Relaxed structures from a DFT study of Au on Si's site next to interstitial F in Si (Fd-3m)

They can include metastable forms and reference structures, such as a clean host or a free molecule. Learned potentials proposed many of the starting structures, and made any amorphous part.

A periodic cell (AuFSi215, net moment 2 μB), relaxed in HSE06:
217
Lattice="16.3327 0 0 0 0 16.3327 0 -16.3327 0" pbc="T T T"
Si 11.572 -15.656 0.68
Si 0.697 -15.627 0.697
Si 6.137 -15.646 0.686
Si 3.41 -12.92 0.686
Si 8.851 -12.93 0.682
Si 14.292 -12.929 0.683
Si 0.678 -10.205 0.678
Si 6.127 -10.206 0.682
Si 11.572 -10.206 0.677
Si 3.4 -7.484 0.68
Si 8.85 -7.485 0.677
Si 14.282 -7.486 0.681
Si 6.127 -4.764 0.683
Si 11.569 -4.775 0.682
Si 3.43 -2.027 0.697
Si 8.851 -2.046 0.678
Si 0.755 -4.746 0.755
Si 14.31 -1.97 0.754
Si 4.768 -14.288 2.044
Si 10.21 -14.294 2.038
Si 2.043 -11.562 2.043
Si 7.488 -11.569 2.04
Si 12.931 -11.568 2.041
Si 15.646 -8.85 2.04
Si 4.762 -8.846 2.038
Si 10.211 -8.845 2.038
Si 7.488 -6.126 2.041
Si 12.937 -6.119 2.044
Si 10.205 -3.411 2.041
Si 7.495 -0.681 2.043
Si 15.658 -14.276 2.054
Si 2.095 -6.125 2.095
Si 4.78 -3.399 2.054
Si 15.673 -3.384 2.075
Si 2.051 -0.673 2.051
Si 12.932 -0.63 2.094
Si 8.853 -15.654 3.403
Si 3.41 -15.647 3.41
Si 14.302 -15.621 3.436
Si 0.686 -12.92 3.41
Si 6.128 -12.929 3.404
Si 11.571 -12.933 3.399
Si 3.403 -10.204 3.403
Si 8.848 -10.208 3.397
Si 14.293 -10.212 3.406
Si 0.68 -7.484 3.4
Si 6.124 -7.486 3.399
Si 11.572 -7.484 3.4
Si 3.437 -4.755 3.436
Si 8.844 -4.764 3.406
Si 14.298 -4.758 3.406
Si 0.697 -2.027 3.43
Si 6.137 -2.038 3.41
Si 11.572 -2.044 3.4
Si 2.044 -14.288 4.768
Si 7.487 -14.294 4.762
Si 12.929 -14.279 4.777
Si 4.762 -11.569 4.762
Si 10.205 -11.575 4.755
Si 15.654 -11.567 4.77
Si 7.481 -8.852 4.755
Si 2.038 -8.846 4.762
Si 12.93 -8.85 4.76
Si 4.778 -6.128 4.778
Si 10.207 -6.127 4.76
Si 15.655 -6.125 4.765
Si 2.054 -3.399 4.78
Si 7.49 -3.403 4.77
Si 12.932 -3.402 4.765
Si 4.769 -0.68 4.769
Si 10.21 -0.686 4.763
Si 15.658 -0.67 4.78
Si 6.128 -15.653 6.128
Si 11.571 -15.658 6.124
Si 0.687 -15.646 6.137
Si 3.404 -12.929 6.128
Si 8.847 -12.935 6.122
Si 14.295 -12.932 6.124
Si 0.682 -10.206 6.127
Si 6.122 -10.21 6.122
Si 11.566 -10.217 6.113
Si 3.399 -7.486 6.124
Si 8.839 -7.49 6.113
Si 14.291 -7.489 6.121
Si 0.683 -4.764 6.127
Si 6.125 -4.762 6.125
Si 11.567 -4.766 6.121
Si 3.41 -2.038 6.137
Si 8.851 -2.042 6.127
Si 14.292 -2.041 6.127
Si 4.762 -14.294 7.487
Si 10.205 -14.302 7.481
Si 15.654 -14.287 7.49
Si 2.04 -11.569 7.488
Si 7.48 -11.576 7.48
Si 12.923 -11.589 7.467
Si 4.755 -8.852 7.481
Si 10.194 -8.862 7.465
Si 15.651 -8.848 7.485
Si 2.041 -6.126 7.488
Si 7.469 -6.134 7.468
Si 12.925 -6.132 7.478
Si 4.77 -3.403 7.49
Si 10.209 -3.406 7.485
Si 15.652 -3.405 7.486
Si 2.043 -0.681 7.495
Si 7.488 -0.684 7.488
Si 12.931 -0.683 7.488
Si 8.848 -15.66 8.848
Si 14.293 -15.65 8.844
Si 6.122 -12.935 8.847
Si 11.566 -12.944 8.839
Si 3.397 -10.208 8.848
Si 8.839 -10.217 8.839
Si 14.291 -10.246 8.811
Si 6.113 -7.49 8.839
Si 11.553 -7.504 8.818
Si 3.406 -4.764 8.844
Si 8.813 -4.766 8.813
Si 14.286 -4.771 8.838
Si 3.403 -15.654 8.853
Si 0.682 -12.93 8.851
Si 0.677 -7.485 8.85
Si 0.678 -2.046 8.851
Si 6.127 -2.042 8.851
Si 11.572 -2.047 8.851
Si 12.901 -8.917 10.14
Si 10.142 -6.156 10.142
Si 2.039 -14.294 10.21
Si 7.481 -14.302 10.205
Si 12.93 -14.296 10.207
Si 4.755 -11.575 10.205
Si 10.194 -11.592 10.194
Si 15.651 -11.572 10.208
Si 7.465 -8.862 10.194
Si 2.038 -8.845 10.211
Si 4.76 -6.127 10.207
Si 15.635 -6.131 10.207
Si 2.041 -3.411 10.206
Si 7.485 -3.406 10.209
Si 12.927 -3.422 10.207
Si 4.763 -0.686 10.21
Si 10.212 -0.686 10.211
Si 15.646 -0.683 10.205
Si 14.268 -7.583 11.473
Si 11.477 -4.788 11.477
Si 0.68 -15.656 11.572
Si 6.124 -15.658 11.571
Si 11.573 -15.657 11.573
Si 3.399 -12.933 11.571
Si 8.839 -12.944 11.566
Si 14.291 -12.936 11.567
Si 0.677 -10.206 11.572
Si 6.113 -10.217 11.566
Si 11.553 -10.239 11.553
Si 3.4 -7.484 11.572
Si 8.818 -7.504 11.553
Si 0.681 -4.775 11.57
Si 6.121 -4.766 11.567
Si 3.4 -2.044 11.572
Si 8.851 -2.047 11.572
Si 14.282 -2.042 11.57
Si 12.684 -6.376 12.683
Si 4.777 -14.279 12.928
Si 10.207 -14.296 12.93
Si 15.655 -14.292 12.932
Si 2.041 -11.568 12.931
Si 7.468 -11.589 12.923
Si 12.925 -11.579 12.925
Si 10.14 -8.916 12.901
Si 4.76 -8.85 12.93
Si 15.635 -8.85 12.926
Si 2.044 -6.119 12.937
Si 7.478 -6.132 12.925
Si 4.765 -3.402 12.932
Si 10.207 -3.421 12.926
Si 15.786 -3.27 12.867
Si 7.488 -0.683 12.931
Si 12.937 -0.679 12.937
Si 2.094 -0.63 12.932
F 13.618 -5.458 13.613
Si 8.844 -15.65 14.293
Si 14.298 -15.65 14.298
Si 3.436 -15.621 14.302
Si 0.683 -12.929 14.292
Si 6.124 -12.932 14.295
Si 11.567 -12.936 14.291
Si 3.406 -10.212 14.293
Si 8.812 -10.245 14.291
Si 14.286 -10.218 14.286
Si 11.474 -7.582 14.269
Si 0.681 -7.486 14.282
Si 6.121 -7.489 14.291
Si 3.407 -4.758 14.298
Si 8.839 -4.771 14.286
Si 0.754 -1.97 14.31
Si 6.127 -2.041 14.292
Si 11.569 -2.042 14.282
Au 15.051 -4.002 15.052
Si 2.04 -8.85 15.646
Si 12.926 -8.85 15.635
Si 10.207 -6.131 15.635
Si 10.205 -0.683 15.646
Si 2.054 -14.276 15.658
Si 7.49 -14.287 15.654
Si 12.932 -14.292 15.655
Si 4.77 -11.567 15.653
Si 10.209 -11.572 15.651
Si 15.652 -11.571 15.652
Si 7.485 -8.848 15.651
Si 4.765 -6.125 15.655
Si 2.075 -3.384 15.673
Si 7.486 -3.405 15.652
Si 4.78 -0.67 15.658
Si 15.673 -0.649 15.673
Si 15.786 -6.187 15.786
Si 12.867 -3.27 15.786

A periodic cell (AuFSi215, charge +1, net moment 1 μB), relaxed in HSE06:
217
Lattice="16.3327 0 0 0 0 16.3327 0 -16.3327 0" pbc="T T T"
Si 0.7 -15.627 0.7
Si 6.138 -15.64 0.687
Si 11.566 -15.647 0.678
Si 3.406 -12.916 0.684
Si 8.847 -12.925 0.682
Si 14.291 -12.927 0.682
Si 0.671 -10.2 0.672
Si 6.121 -10.203 0.679
Si 11.566 -10.207 0.678
Si 3.4 -7.479 0.671
Si 8.845 -7.487 0.68
Si 14.248 -7.467 0.667
Si 6.129 -4.762 0.683
Si 11.541 -4.792 0.713
Si 0.741 -4.699 0.742
Si 3.441 -2.012 0.704
Si 8.847 -2.044 0.681
Si 14.308 -1.958 0.773
Si 4.767 -14.282 2.043
Si 10.204 -14.288 2.041
Si 2.039 -11.557 2.039
Si 7.482 -11.566 2.039
Si 12.927 -11.567 2.039
Si 4.758 -8.844 2.037
Si 10.207 -8.846 2.04
Si 15.647 -8.833 2.027
Si 7.485 -6.125 2.042
Si 7.492 -0.676 2.044
Si 15.655 -14.275 2.051
Si 2.074 -6.133 2.075
Si 12.925 -6.119 2.066
Si 4.783 -3.395 2.053
Si 10.191 -3.403 2.056
Si 15.665 -3.365 2.103
Si 2.055 -0.667 2.055
Si 12.912 -0.617 2.101
Si 8.851 -15.651 3.405
Si 3.412 -15.639 3.412
Si 14.302 -15.618 3.436
Si 0.684 -12.916 3.406
Si 6.126 -12.925 3.404
Si 11.568 -12.93 3.4
Si 3.4 -10.202 3.4
Si 8.843 -10.207 3.398
Si 14.285 -10.2 3.395
Si 0.67 -7.479 3.401
Si 6.119 -7.484 3.397
Si 11.564 -7.492 3.412
Si 8.836 -4.766 3.414
Si 14.293 -4.757 3.418
Si 3.418 -4.745 3.418
Si 0.703 -2.012 3.442
Si 6.137 -2.034 3.413
Si 11.567 -2.043 3.408
Si 2.043 -14.282 4.768
Si 7.485 -14.291 4.763
Si 12.925 -14.278 4.778
Si 4.761 -11.566 4.761
Si 10.201 -11.573 4.756
Si 15.651 -11.559 4.76
Si 12.927 -8.851 4.766
Si 2.037 -8.844 4.758
Si 7.477 -8.849 4.755
Si 4.764 -6.126 4.764
Si 10.203 -6.126 4.766
Si 15.652 -6.122 4.772
Si 2.052 -3.395 4.784
Si 7.488 -3.4 4.774
Si 12.928 -3.398 4.773
Si 4.769 -0.675 4.769
Si 10.207 -0.681 4.768
Si 15.655 -0.663 4.786
Si 6.129 -15.651 6.129
Si 11.57 -15.655 6.128
Si 0.687 -15.64 6.138
Si 3.404 -12.925 6.127
Si 8.846 -12.934 6.123
Si 14.293 -12.929 6.123
Si 0.679 -10.203 6.122
Si 6.12 -10.208 6.121
Si 11.564 -10.22 6.117
Si 3.396 -7.484 6.119
Si 8.836 -7.491 6.115
Si 14.289 -7.49 6.124
Si 0.683 -4.762 6.129
Si 6.119 -4.761 6.119
Si 11.565 -4.765 6.125
Si 3.413 -2.034 6.138
Si 8.851 -2.042 6.132
Si 14.292 -2.038 6.131
Si 4.763 -14.291 7.486
Si 10.204 -14.3 7.484
Si 15.652 -14.287 7.494
Si 2.038 -11.566 7.483
Si 7.479 -11.575 7.48
Si 12.921 -11.59 7.471
Si 10.192 -8.861 7.467
Si 4.754 -8.849 7.478
Si 15.65 -8.849 7.484
Si 2.042 -6.125 7.486
Si 7.468 -6.131 7.468
Si 12.924 -6.131 7.48
Si 4.773 -3.4 7.488
Si 10.21 -3.405 7.491
Si 15.651 -3.403 7.486
Si 2.044 -0.676 7.493
Si 7.489 -0.681 7.489
Si 12.93 -0.682 7.492
Si 0.681 -12.925 8.848
Si 6.123 -12.934 8.846
Si 11.567 -12.946 8.843
Si 3.398 -10.207 8.844
Si 8.839 -10.218 8.84
Si 14.289 -10.243 8.812
Si 0.68 -7.487 8.845
Si 6.114 -7.49 8.836
Si 11.551 -7.502 8.819
Si 3.414 -4.766 8.837
Si 8.819 -4.767 8.819
Si 14.287 -4.77 8.837
Si 0.68 -2.044 8.848
Si 3.405 -15.651 8.851
Si 8.85 -15.659 8.85
Si 14.293 -15.658 8.853
Si 6.132 -2.042 8.852
Si 11.575 -2.047 8.856
Si 12.898 -8.913 10.14
Si 2.04 -14.288 10.205
Si 7.483 -14.3 10.204
Si 12.931 -14.3 10.211
Si 4.756 -11.573 10.202
Si 10.195 -11.592 10.195
Si 15.648 -11.571 10.207
Si 7.466 -8.861 10.193
Si 2.039 -8.846 10.208
Si 10.154 -6.154 10.155
Si 4.766 -6.125 10.204
Si 15.636 -6.134 10.199
Si 2.055 -3.403 10.191
Si 7.49 -3.405 10.211
Si 12.931 -3.425 10.211
Si 4.768 -0.681 10.207
Si 10.213 -0.687 10.213
Si 15.653 -0.695 10.218
Si 14.266 -7.575 11.472
Si 0.712 -4.792 11.543
Si 11.496 -4.787 11.497
Si 6.128 -15.655 11.571
Si 11.576 -15.665 11.576
Si 0.678 -15.647 11.567
Si 3.4 -12.93 11.568
Si 8.842 -12.947 11.568
Si 14.29 -12.934 11.567
Si 0.678 -10.207 11.567
Si 6.116 -10.22 11.564
Si 11.552 -10.236 11.552
Si 3.411 -7.491 11.564
Si 8.819 -7.502 11.552
Si 6.125 -4.765 11.566
Si 14.288 -2.066 11.591
Si 3.408 -2.043 11.567
Si 8.855 -2.047 11.575
Si 12.717 -6.358 12.716
Si 4.778 -14.277 12.925
Si 10.211 -14.3 12.931
Si 15.654 -14.287 12.931
Si 2.038 -11.567 12.927
Si 7.471 -11.589 12.922
Si 12.922 -11.577 12.922
Si 4.766 -8.851 12.927
Si 10.141 -8.912 12.898
Si 15.626 -8.854 12.914
Si 2.065 -6.119 12.926
Si 7.48 -6.131 12.924
Si 4.772 -3.398 12.928
Si 10.21 -3.425 12.931
Si 15.84 -3.3 12.86
Si 7.492 -0.682 12.931
Si 12.945 -0.688 12.945
Si 2.101 -0.617 12.912
F 13.683 -5.489 13.677
Si 0.666 -7.467 14.249
Si 8.853 -15.658 14.293
Si 3.437 -15.618 14.302
Si 14.296 -15.645 14.297
Si 0.682 -12.927 14.291
Si 6.123 -12.929 14.294
Si 11.566 -12.934 14.29
Si 3.394 -10.2 14.285
Si 8.813 -10.242 14.29
Si 14.283 -10.218 14.284
Si 11.473 -7.574 14.267
Si 6.124 -7.49 14.289
Si 3.417 -4.757 14.294
Si 8.837 -4.77 14.288
Si 11.592 -2.067 14.288
Si 0.773 -1.958 14.308
Si 6.13 -2.038 14.292
Au 15.122 -3.907 15.124
Si 10.206 -11.57 15.649
Si 15.648 -11.569 15.648
Si 12.914 -8.854 15.626
Si 2.026 -8.833 15.647
Si 7.483 -8.849 15.65
Si 10.198 -6.134 15.637
Si 2.051 -14.275 15.655
Si 7.494 -14.287 15.653
Si 12.931 -14.287 15.655
Si 4.76 -11.559 15.651
Si 4.771 -6.122 15.652
Si 2.102 -3.365 15.665
Si 7.486 -3.403 15.652
Si 4.786 -0.663 15.655
Si 10.218 -0.695 15.653
Si 15.67 -0.643 15.67
Si 15.77 -6.168 15.771
Si 12.858 -3.301 15.841

A periodic cell (AuFSi215, charge +2), relaxed in HSE06:
217
Lattice="16.3327 0 0 0 0 16.3327 0 -16.3327 0" pbc="T T T"
Si 0.678 -15.655 0.68
Si 6.126 -15.652 0.671
Si 11.568 -15.656 0.679
Si 3.404 -12.929 0.672
Si 8.848 -12.933 0.68
Si 14.289 -12.932 0.677
Si 0.681 -10.207 0.671
Si 6.124 -10.209 0.68
Si 11.564 -10.216 0.685
Si 3.4 -7.485 0.68
Si 8.84 -7.492 0.687
Si 14.282 -7.504 0.698
Si 0.677 -4.765 0.679
Si 6.117 -4.769 0.685
Si 11.555 -4.778 0.7
Si 8.829 -2.05 0.699
Si 3.401 -2.044 0.677
Si 14.283 -2.05 0.686
Si 4.774 -14.286 2.027
Si 10.211 -14.293 2.037
Si 15.653 -14.288 2.034
Si 2.047 -11.559 2.027
Si 7.49 -11.568 2.037
Si 12.93 -11.573 2.042
Si 10.207 -8.85 2.045
Si 15.654 -8.851 2.046
Si 4.765 -8.843 2.038
Si 2.04 -6.122 2.037
Si 7.483 -6.126 2.045
Si 4.76 -3.402 2.042
Si 15.649 -3.407 2.04
Si 2.045 -0.68 2.034
Si 7.481 -0.679 2.046
Si 12.926 -0.683 2.04
Si 12.925 -6.135 2.052
Si 10.198 -3.408 2.052
Si 8.856 -15.652 3.401
Si 14.291 -15.65 3.39
Si 3.415 -15.649 3.38
Si 0.684 -12.918 3.38
Si 6.132 -12.928 3.395
Si 11.566 -12.93 3.399
Si 3.406 -10.201 3.395
Si 8.847 -10.209 3.403
Si 14.285 -10.202 3.397
Si 0.681 -7.477 3.401
Si 6.124 -7.486 3.403
Si 11.564 -7.491 3.41
Si 3.403 -4.767 3.399
Si 8.842 -4.769 3.41
Si 14.289 -4.766 3.402
Si 0.683 -2.042 3.39
Si 6.13 -2.048 3.397
Si 11.567 -2.043 3.402
Si 2.073 -14.26 4.723
Si 4.777 -11.556 4.75
Si 15.669 -11.546 4.741
Si 4.786 -0.664 4.741
Si 15.654 -0.679 4.742
Si 7.5 -14.286 4.754
Si 12.928 -14.3 4.755
Si 10.212 -11.569 4.763
Si 2.047 -8.833 4.754
Si 7.49 -8.843 4.762
Si 12.93 -8.847 4.768
Si 4.764 -6.121 4.763
Si 10.207 -6.126 4.769
Si 15.646 -6.12 4.768
Si 2.033 -3.405 4.755
Si 7.486 -3.402 4.767
Si 12.925 -3.408 4.758
Si 10.213 -0.687 4.768
Si 0.705 -15.628 6.051
Si 6.147 -15.649 6.112
Si 11.575 -15.649 6.133
Si 3.42 -12.913 6.107
Si 8.855 -12.929 6.123
Si 14.258 -12.876 6.07
Si 0.684 -10.186 6.112
Si 6.132 -10.201 6.122
Si 11.566 -10.205 6.125
Si 3.404 -7.478 6.123
Si 8.848 -7.485 6.127
Si 14.289 -7.483 6.127
Si 0.684 -4.758 6.133
Si 6.128 -4.767 6.125
Si 11.57 -4.763 6.128
Si 3.457 -2.075 6.07
Si 8.85 -2.044 6.127
Si 14.295 -2.038 6.101
Si 15.698 -14.204 7.398
Si 2.129 -0.635 7.398
Si 4.805 -14.26 7.454
Si 10.21 -14.296 7.491
Si 7.5 -11.559 7.48
Si 12.928 -11.561 7.495
Si 2.073 -11.528 7.454
Si 4.774 -8.833 7.48
Si 10.211 -8.843 7.488
Si 15.653 -8.84 7.482
Si 2.037 -6.123 7.491
Si 7.49 -6.122 7.488
Si 12.929 -6.123 7.487
Si 4.772 -3.405 7.495
Si 10.21 -3.404 7.487
Si 15.615 -3.393 7.492
Si 7.493 -0.68 7.483
Si 12.94 -0.718 7.492
Si 14.23 -15.511 8.705
Si 0.822 -2.102 8.706
Si 8.848 -15.655 8.849
Si 3.476 -15.628 8.822
Si 0.705 -12.857 8.823
Si 6.147 -12.918 8.843
Si 11.575 -12.939 8.844
Si 3.415 -10.186 8.843
Si 8.856 -10.207 8.847
Si 14.291 -10.195 8.845
Si 0.678 -7.485 8.849
Si 6.126 -7.477 8.847
Si 3.394 -4.758 8.844
Si 6.138 -2.042 8.845
Si 11.568 -7.484 8.851
Si 8.849 -4.765 8.851
Si 14.279 -4.772 8.871
Si 11.562 -2.054 8.871
Au 0.247 -16.085 9.28
Si 7.493 -14.288 10.207
Si 12.94 -14.298 10.246
Si 2.129 -14.204 10.162
Si 10.213 -11.574 10.214
Si 4.787 -11.546 10.191
Si 15.654 -11.548 10.206
Si 7.482 -8.851 10.206
Si 2.045 -8.84 10.207
Si 12.926 -8.846 10.211
Si 10.178 -6.154 10.212
Si 4.759 -6.12 10.214
Si 15.646 -6.136 10.214
Si 12.853 -3.481 10.233
Si 2.035 -3.393 10.245
Si 7.487 -3.407 10.211
Si 4.785 -0.679 10.206
Si 10.197 -0.687 10.214
F 15.033 -1.294 10.827
Si 6.138 -15.65 11.569
Si 11.562 -15.677 11.581
Si 0.823 -15.511 11.63
Si 3.457 -12.876 11.603
Si 8.85 -12.932 11.572
Si 14.295 -12.906 11.565
Si 0.683 -10.195 11.569
Si 6.13 -10.202 11.575
Si 11.567 -10.207 11.571
Si 3.401 -7.483 11.571
Si 8.829 -7.504 11.578
Si 14.283 -7.491 11.577
Si 0.656 -4.772 11.581
Si 6.126 -4.766 11.571
Si 11.512 -4.821 11.601
Si 3.426 -2.038 11.565
Si 8.842 -2.05 11.577
Si 14.097 -2.235 11.763
Si 4.772 -14.3 12.932
Si 10.21 -14.293 12.931
Si 15.615 -14.298 12.92
Si 2.033 -11.561 12.932
Si 7.486 -11.573 12.93
Si 12.925 -11.563 12.935
Si 10.198 -8.858 12.935
Si 4.76 -8.847 12.93
Si 15.649 -8.846 12.935
Si 12.913 -6.152 12.947
Si 2.04 -6.123 12.931
Si 7.475 -6.135 12.935
Si 4.77 -3.408 12.935
Si 10.181 -3.42 12.947
Si 2.036 -0.718 12.92
Si 7.487 -0.684 12.935
Si 15.627 -3.481 13.007
Si 12.851 -0.706 13.009
Si 8.849 -15.656 14.292
Si 14.279 -15.677 14.298
Si 3.394 -15.649 14.285
Si 0.684 -12.939 14.285
Si 6.128 -12.93 14.294
Si 11.57 -12.933 14.291
Si 3.403 -10.205 14.294
Si 8.842 -10.216 14.296
Si 14.289 -10.207 14.293
Si 0.677 -7.484 14.292
Si 6.117 -7.491 14.296
Si 11.555 -7.506 14.305
Si 3.4 -4.763 14.291
Si 8.827 -4.778 14.305
Si 14.259 -4.82 14.348
Si 0.656 -2.054 14.299
Si 11.511 -2.074 14.349
Si 6.126 -2.043 14.293
Si 2.037 -14.296 15.65
Si 7.49 -14.293 15.649
Si 12.929 -14.293 15.65
Si 4.764 -11.569 15.648
Si 15.646 -11.574 15.647
Si 2.04 -8.843 15.649
Si 2.04 -3.404 15.65
Si 4.759 -0.687 15.647
Si 10.207 -11.574 15.653
Si 7.483 -8.85 15.653
Si 12.925 -8.858 15.662
Si 15.648 -6.154 15.682
Si 4.759 -6.126 15.653
Si 10.199 -6.134 15.661
Si 7.475 -3.408 15.662
Si 12.913 -3.42 15.679
Si 10.178 -0.684 15.683
Si 15.646 -0.687 15.663

A periodic cell (AuFSi215, charge -1, net moment 1 μB), relaxed in HSE06:
217
Lattice="16.3327 0 0 0 0 16.3327 0 -16.3327 0" pbc="T T T"
Si 14.657 -2.25 0.473
Si 11.497 -15.452 0.571
Si 0.787 -4.87 0.649
Si 0.671 -15.672 0.666
Si 6.133 -15.651 0.683
Si 3.402 -12.932 0.68
Si 8.794 -12.874 0.691
Si 14.289 -12.927 0.676
Si 0.687 -10.21 0.677
Si 6.112 -10.193 0.678
Si 11.567 -10.209 0.681
Si 3.44 -7.512 0.673
Si 8.851 -7.478 0.687
Si 14.297 -7.493 0.681
Si 6.141 -4.758 0.683
Si 11.574 -4.745 0.714
Si 3.414 -2.047 0.675
Si 8.888 -2.018 0.705
F 14.317 -1.129 1.594
Si 4.762 -14.295 2.041
Si 15.606 -14.327 2.039
Si 10.153 -14.223 2.016
Si 2.033 -11.58 2.043
Si 12.923 -11.573 2.044
Si 7.448 -11.534 2.046
Si 4.763 -8.861 2.048
Si 15.656 -8.854 2.043
Si 10.206 -8.848 2.044
Si 2.104 -6.181 2.049
Si 12.934 -6.136 2.043
Si 15.789 -3.567 2.021
Si 4.774 -3.403 2.043
Si 2.038 -0.693 2.029
Si 7.475 -6.135 2.053
Si 10.213 -3.398 2.094
Si 7.499 -0.672 2.051
Au 12.214 -0.212 2.513
Si 3.395 -15.66 3.395
Si 8.867 -15.65 3.406
Si 0.658 -12.955 3.38
Si 6.12 -12.931 3.405
Si 11.539 -12.913 3.405
Si 3.396 -10.221 3.401
Si 8.832 -10.196 3.408
Si 14.288 -10.213 3.401
Si 0.691 -7.499 3.403
Si 6.111 -7.492 3.407
Si 11.567 -7.49 3.406
Si 3.41 -4.763 3.405
Si 8.836 -4.776 3.405
Si 14.302 -4.786 3.398
Si 0.67 -2.057 3.383
Si 6.133 -2.039 3.405
Si 14.221 -15.571 3.481
Si 11.493 -2.153 3.604
Si 15.605 -0.683 4.725
Si 2.024 -14.303 4.752
Si 7.488 -14.296 4.759
Si 12.887 -14.231 4.825
Si 4.756 -11.577 4.765
Si 10.195 -11.552 4.769
Si 15.643 -11.585 4.758
Si 2.042 -8.86 4.767
Si 12.93 -8.85 4.766
Si 7.477 -8.841 4.771
Si 4.762 -6.125 4.771
Si 10.207 -6.127 4.768
Si 15.66 -6.137 4.765
Si 12.946 -3.466 4.818
Si 2.038 -3.399 4.759
Si 7.486 -3.402 4.774
Si 4.762 -0.682 4.76
Si 10.152 -0.707 4.833
Si 0.657 -15.675 6.099
Si 6.12 -15.65 6.125
Si 11.539 -15.651 6.142
Si 3.388 -12.94 6.116
Si 8.842 -12.929 6.126
Si 0.675 -10.222 6.118
Si 6.118 -10.212 6.124
Si 11.561 -10.198 6.133
Si 3.4 -7.491 6.125
Si 8.844 -7.483 6.13
Si 14.292 -7.493 6.129
Si 0.681 -4.764 6.123
Si 6.125 -4.764 6.129
Si 3.402 -2.043 6.123
Si 14.288 -2.046 6.127
Si 14.272 -12.893 6.162
Si 11.58 -4.805 6.156
Si 8.793 -2.032 6.182
Si 4.756 -14.291 7.478
Si 10.195 -14.287 7.503
Si 15.643 -14.298 7.47
Si 2.038 -11.575 7.48
Si 7.481 -11.569 7.486
Si 12.92 -11.538 7.517
Si 15.653 -8.857 7.482
Si 4.763 -8.848 7.487
Si 10.204 -8.84 7.496
Si 12.931 -6.152 7.512
Si 2.04 -6.128 7.484
Si 7.489 -6.119 7.492
Si 4.762 -3.403 7.487
Si 10.209 -3.404 7.483
Si 15.653 -3.401 7.487
Si 2.032 -0.68 7.474
Si 7.448 -0.676 7.522
Si 12.923 -0.679 7.482
Si 3.396 -15.654 8.834
Si 14.288 -15.654 8.842
Si 0.675 -12.938 8.833
Si 6.118 -12.931 8.844
Si 3.401 -10.213 8.842
Si 8.843 -10.207 8.848
Si 0.681 -7.494 8.84
Si 6.128 -7.486 8.847
Si 3.405 -4.769 8.844
Si 14.293 -4.768 8.848
Si 0.686 -2.045 8.845
Si 11.567 -2.042 8.846
Si 8.832 -15.648 8.86
Si 11.561 -12.922 8.857
Si 14.289 -10.189 8.867
Si 11.568 -7.491 8.868
Si 8.856 -4.76 8.852
Si 6.112 -2.044 8.863
Si 2.042 -14.289 10.196
Si 7.477 -14.284 10.215
Si 12.93 -14.289 10.205
Si 4.763 -11.568 10.207
Si 10.204 -11.56 10.216
Si 15.653 -11.573 10.198
Si 2.043 -8.851 10.204
Si 7.489 -8.843 10.212
Si 12.932 -8.83 10.225
Si 4.77 -6.125 10.208
Si 10.214 -6.117 10.221
Si 15.656 -6.132 10.202
Si 2.05 -3.405 10.205
Si 7.495 -3.399 10.211
Si 12.932 -3.402 10.207
Si 4.763 -0.675 10.195
Si 10.206 -0.679 10.207
Si 15.656 -0.68 10.201
Si 3.439 -2.05 11.544
Si 0.691 -15.652 11.556
Si 6.112 -15.649 11.563
Si 11.567 -15.649 11.565
Si 3.4 -12.93 11.565
Si 8.844 -12.925 11.572
Si 14.292 -12.926 11.562
Si 0.681 -10.215 11.561
Si 6.128 -10.208 11.569
Si 11.568 -10.187 11.564
Si 3.409 -7.491 11.564
Si 8.852 -7.481 11.575
Si 14.296 -7.473 11.582
Si 0.69 -4.777 11.556
Si 6.14 -4.766 11.567
Si 11.575 -4.752 11.583
Si 8.851 -2.035 11.578
Si 14.297 -2.042 11.563
Si 4.763 -14.284 12.93
Si 10.207 -14.287 12.928
Si 15.66 -14.29 12.918
Si 2.041 -11.571 12.928
Si 7.489 -11.563 12.936
Si 12.931 -11.543 12.903
Si 15.656 -8.853 12.923
Si 4.77 -8.847 12.931
Si 10.214 -8.835 12.938
Si 2.052 -6.13 12.926
Si 7.499 -6.118 12.937
Si 12.94 -6.11 12.946
Si 4.788 -3.403 12.927
Si 10.22 -3.385 12.948
Si 15.666 -3.413 12.91
Si 2.104 -0.674 12.875
Si 7.476 -0.67 12.92
Si 12.934 -0.679 12.919
Si 0.786 -2.074 14.187
Si 8.837 -15.65 14.281
Si 14.302 -15.657 14.269
Si 3.411 -15.65 14.292
Si 0.681 -12.932 14.292
Si 6.125 -12.927 14.292
Si 11.58 -12.899 14.25
Si 3.405 -10.211 14.286
Si 8.856 -10.203 14.295
Si 14.293 -10.207 14.287
Si 0.69 -7.499 14.278
Si 6.14 -7.488 14.289
Si 11.575 -7.473 14.303
Si 3.434 -4.778 14.277
Si 8.858 -4.752 14.303
Si 14.305 -4.747 14.308
Si 6.141 -2.04 14.297
Si 11.574 -2.008 14.31
Si 15.789 -0.701 15.489
Si 12.947 -14.237 15.59
Si 15.666 -6.145 15.643
Si 2.08 -3.422 15.634
Si 2.038 -14.296 15.656
Si 7.487 -14.281 15.654
Si 4.762 -11.568 15.652
Si 10.209 -11.573 15.652
Si 15.653 -11.568 15.653
Si 2.05 -8.85 15.65
Si 7.495 -8.844 15.657
Si 12.932 -8.849 15.653
Si 4.788 -6.128 15.652
Si 10.22 -6.107 15.67
Si 7.515 -3.382 15.674
Si 12.93 -3.378 15.677
Si 4.774 -0.679 15.652
Si 10.214 -0.628 15.659
